Relaxed surfaces of Ag2HgGeSe2S2 (C2)

Miller indices refer to the conventional cell with roughly a = 13.1 Å, b = 5.9 Å, c = 5.9 Å, beta = 116.1°. A slab's termination, or an adsorbate's site, needn't be the most stable one. Unless it was free, the lattice is the bulk crystal's, which may come from another functional.

A (001) slab (12 Ag, 6 Ge, 6 Hg, 12 S and 12 Se atoms), relaxed in r2SCAN+rVV10 with the first 22 atoms held:
48
Lattice="7.1006 0 0 2.6073 10.3649 0 0 0 29.8228" pbc="T T F"
Se 5.683 4.185 11.511
Se 3.436 9.367 11.511
Hg 1.017 3.706 12.341
Hg 5.871 8.888 12.341
Se 4.578 0.628 13.171
Se 2.331 5.81 13.171
Ag 4.779 5.023 13.829
Ag 9.633 10.205 13.829
S 1.202 1.948 14.238
S 6.056 7.13 14.238
Ge 3.269 1.538 14.911
Ge 8.123 6.72 14.911
S 4.382 3.326 15.585
S 9.236 8.509 15.585
Ag 6.793 2.818 15.994
Ag 4.546 8 15.994
Se 7.892 5.142 16.652
Se 5.645 10.325 16.652
Hg 3.225 4.663 17.482
Hg 8.079 9.846 17.482
Se 6.787 1.585 18.312
Se 4.54 6.768 18.312
Se 6.965 5.137 7.644
Se 4.95 10.304 7.846
Hg 4.183 8.014 8.213
S 6.191 1.09 8.852
Ag 1.697 4.092 8.95
S 3.731 5.858 9.048
Ag 7.233 9.608 9.16
Ge 5.968 5.636 9.634
Ge 1.026 0.642 9.764
S 6.964 7.521 10.432
S 2.293 2.345 10.485
Ag 4.779 1.773 10.756
Ag 2.306 7.019 10.773
Ag 2.117 0.724 19.056
Ag 6.997 5.887 19.055
S 3.45 2.863 19.37
S 8.205 8.074 19.404
Ge 3.236 7.862 20.045
Ge 5.489 2.254 20.187
Ag 6.71 9.554 20.74
S 6.796 4.092 20.817
Ag 2.21 4.378 20.797
S 4.268 9.554 20.928
Hg 4.995 5.351 21.648
Se 5.296 1.049 22.076
Se 2.884 6.513 22.082

A (110) slab (12 Ag, 6 Ge, 6 Hg, 12 S and 12 Se atoms), relaxed in r2SCAN+rVV10 with the first 22 atoms held:
48
Lattice="7.1006 0 0 -2.6837 10.4586 0 0 0 29.6846" pbc="T T F"
Se 6.233 2.123 11.672
Se 1.341 7.352 11.672
Hg 3.799 1.394 12.295
Hg -1.093 6.624 12.295
S 2.642 3.504 13.262
S 4.851 8.733 13.262
Ag 0.231 3.195 13.837
Ag 2.44 8.424 13.837
S -1.279 5.081 14.37
S 0.93 10.31 14.37
Ge 3.756 4.494 14.897
Ge -1.137 9.723 14.897
Se 0.238 1.142 15.473
Se 2.446 6.371 15.473
Ag 4.891 0.639 16.368
Ag -0.002 5.869 16.368
Se 3.987 3.072 16.767
Se -0.906 8.301 16.767
Hg 1.552 2.343 17.39
Hg 3.761 7.573 17.39
S 0.396 4.453 18.357
S 2.604 9.682 18.357
S 0.224 7.997 7.815
S 4.862 2.85 8.035
Hg 5.564 0.657 8.436
Ag -1.749 7.243 8.918
S 0.869 4.274 9.046
Ag 2.556 2.531 9.158
S 3.335 8.957 9.219
Ge 1.083 8.615 9.667
Ge 6.032 3.654 9.825
Se 2.567 0.185 10.313
Se 4.553 5.414 10.455
Ag 1.963 4.773 11.226
Ag 4.489 10.134 11.203
Ag 5.115 3.868 19.108
Ag 0.261 9.102 19.076
S 3.563 5.852 19.341
S 1.447 0.641 19.365
Ge 6.425 0.356 19.991
Ge 1.537 5.189 20.129
Ag 2.837 2.145 20.729
Se 0.069 7.078 20.75
Ag 4.557 7.345 20.922
Se 5.357 2.151 20.983
Hg 1.911 8.415 21.681
Se 1.734 4.047 22.06
Se 4.07 9.542 22.093

A (20-1) slab (12 Ag, 6 Ge, 6 Hg, 12 S and 12 Se atoms), relaxed in r2SCAN+rVV10 with the first 22 atoms held:
48
Lattice="7.1609 0 0 2.7055 10.3813 0 0 0 29.6688" pbc="T T F"
S 6 0.926 11.519
S 3.772 6.117 11.519
Hg 3.669 1.761 12.29
Hg 8.603 6.952 12.29
S 7.603 4.687 13.06
S 5.375 9.878 13.06
Ag 5.194 5.175 13.345
Ag 2.966 10.366 13.345
Se 3.69 3.302 14.404
Se 8.623 8.493 14.404
Ge 1.424 3.805 14.834
Ge 6.358 8.996 14.834
Se 7.389 1.816 15.265
Se 5.161 7.007 15.265
Ag 4.995 2.017 16.324
Ag 2.768 7.207 16.324
S 1.462 5.125 16.609
S 6.395 10.316 16.609
Hg 1.36 0.77 17.379
Hg 6.293 5.961 17.379
S 5.293 3.696 18.15
S 3.065 8.886 18.15
S 5.104 0.236 7.701
S 2.527 5.452 7.942
Hg 3.297 7.64 8.303
Ag 3.314 1.333 8.751
Se 5.683 4.002 8.872
Ag 7.405 5.821 9.03
Se 3.842 9.869 9.153
Ge 8.607 10.095 9.627
Ge 3.658 4.695 9.77
Se 7.41 8.079 10.264
Se 2.235 2.879 10.366
Ag 6.74 3.333 11.14
Ag 4.831 8.345 11.107
Ag 2.963 4.597 18.518
Ag 7.918 9.72 18.53
Se 1.373 2.482 19.378
Se 6.418 7.637 19.418
Ge 4.099 7.834 19.907
Ge 6.28 3.066 20.046
Se 4.837 1.114 20.503
Se 3.147 5.903 20.739
Ag 7.793 5.876 20.758
Ag 2.264 0.742 20.944
Hg 9.348 10.143 21.429
S 6.362 4.193 21.831
S 4.209 9.027 21.904

A (100) slab (8 Ag, 4 Ge, 4 Hg, 8 S and 8 Se atoms), relaxed in r2SCAN+rVV10 with the first 10 atoms held:
32
Lattice="5.6485 0 0 0 5.6765 0 0 0 37.9614" pbc="T T F"
Ge 2.713 0.227 16.031
Hg 5.477 3.066 16.031
S 1.515 4.559 17.314
Se 4.069 1.448 17.529
Ag 0.117 0.032 19
Ag 2.941 3.336 18.961
Se 1.245 1.921 20.432
S 4.34 4.486 20.647
Hg 2.653 0.303 21.931
Ge 5.538 3.141 21.931
Ag 5.551 0.115 8.261
Se 1.419 2.008 8.493
S 4.102 4.003 8.66
Hg 2.626 0.107 9.951
Ge 5.528 2.991 10.056
S 4.395 1.548 11.327
Se 1.154 4.288 11.594
Ag 2.891 2.749 12.869
Ag 0.048 0.498 13.194
Se 4.003 4.625 14.49
S 1.579 1.632 14.726
S 4.403 1.737 23.236
Se 1.179 4.421 23.472
Ag 2.872 2.871 24.768
Ag 0.067 0.619 25.093
Se 3.978 4.757 26.367
S 1.571 1.82 26.635
Ge 2.703 0.378 27.905
Hg 5.45 3.262 28.011
S 1.277 5.042 29.301
Se 4.244 1.361 29.468
Ag 2.727 3.254 29.701

A (100) slab (8 Ag, 4 Ge, 4 Hg, 8 S and 8 Se atoms), relaxed in r2SCAN+rVV10 with the first 10 atoms held:
32
Lattice="5.6485 0 0 0 5.6765 0 0 0 38.0392" pbc="T T F"
Hg 2.653 0.152 16.07
Ge 5.538 2.99 16.07
S 4.34 1.645 17.353
Se 1.245 4.21 17.568
Ag 0.117 0.422 19
Ag 2.941 2.795 19.039
Se 4.069 4.684 20.471
S 1.515 1.572 20.686
Ge 2.713 0.227 21.97
Hg 5.477 3.066 21.97
Ag 0.009 0.111 8.293
Se 3.773 4.264 8.52
S 1.793 1.558 8.729
Hg 5.541 2.896 10.003
Ge 2.757 0.082 10.106
S 1.479 4.465 11.414
Se 4.209 1.207 11.612
Ag 3.046 3.167 12.87
Ag 0.238 5.526 13.294
Se 1.321 1.849 14.545
S 4.3 4.283 14.743
S 1.476 4.611 23.297
Se 4.145 1.368 23.494
Ag 3.063 3.367 24.746
Ag 0.222 0.05 25.169
Se 1.385 2.01 26.427
S 4.303 4.429 26.625
Ge 5.582 3.135 27.934
Hg 2.717 0.321 28.036
S 4.617 1.66 29.311
Se 0.949 4.63 29.519
Ag 2.834 3.106 29.746
